Relaxed crystal structures

Rb2SCl6 (Fm-3m), relaxed in r2SCAN+rVV10:
{"group": "Fm-3m", "cell": {"a": 9.795}, "sites": [["Rb", "8c", 0.25, 0.25, 0.25], ["S", "4a", 0, 0, 0], ["Cl", "24e", 0.2379, 0, 0]]}

Rb2SnCl6 (Fm-3m), relaxed in r2SCAN+rVV10:
{"group": "Fm-3m", "cell": {"a": 10.017}, "sites": [["Rb", "8c", 0.25, 0.25, 0.25], ["Sn", "4a", 0, 0, 0], ["Cl", "24e", 0.2439, 0, 0]]}

Rb2CuInCl6 (Fm-3m), relaxed in r2SCAN+rVV10:
{"group": "Fm-3m", "cell": {"a": 10.024}, "sites": [["Rb", "8c", 0.25, 0.25, 0.25], ["In", "4a", 0, 0, 0], ["Cu", "4b", 0.5, 0.5, 0.5], ["Cl", "24e", 0.2529, 0, 0]]}

Rb2NiCl6 (Fm-3m), relaxed in r2SCAN+rVV10:
{"group": "Fm-3m", "cell": {"a": 9.663}, "sites": [["Rb", "8c", 0.25, 0.25, 0.25], ["Ni", "4a", 0, 0, 0], ["Cl", "24e", 0.231, 0, 0]]}

Rb2CuCoCl6 (I4/mmm), relaxed in r2SCAN+rVV10:
{"group": "I4/mmm", "cell": {"a": 6.772, "c": 10.141}, "sites": [["Rb", "4d", 0, 0.5, 0.25], ["Cu", "2a", 0, 0, 0], ["Co", "2b", 0, 0, 0.5], ["Cl", "4e", 0, 0, 0.2732], ["Cl", "8h", 0.2412, 0.2412, 0]]}

Rb2SbCl6 (Fm-3m), relaxed in r2SCAN+rVV10:
{"group": "Fm-3m", "cell": {"a": 10.049}, "sites": [["Rb", "8c", 0.25, 0.25, 0.25], ["Sb", "4a", 0, 0, 0], ["Cl", "24e", 0.2501, 0, 0]]}
